Relaxed crystal structures

TlBa3InO5Cl2 (I4mm), relaxed in r2SCAN:
{"group": "I4mm", "cell": {"a": 4.305, "c": 25.325}, "sites": [["Ba", "2a", 0, 0, 0.5], ["Ba", "2a", 0, 0, 0.3434], ["Ba", "2a", 0, 0, 0.6667], ["Tl", "2a", 0, 0, 0.0866], ["In", "2a", 0, 0, 0.9193], ["O", "2a", 0, 0, 0.0009], ["O", "4b", 0, 0.5, 0.1013], ["O", "4b", 0, 0.5, 0.9103], ["Cl", "2a", 0, 0, 0.2135], ["Cl", "2a", 0, 0, 0.8022]]}

Ba2Pd3O4Cl2 (I4/mmm), relaxed in r2SCAN:
{"group": "I4/mmm", "cell": {"a": 5.751, "c": 13.834}, "sites": [["Ba", "4e", 0, 0, 0.3573], ["Pd", "4c", 0, 0.5, 0], ["Pd", "2a", 0, 0, 0], ["O", "8h", 0.2504, 0.2504, 0], ["Cl", "4d", 0, 0.5, 0.25]]}
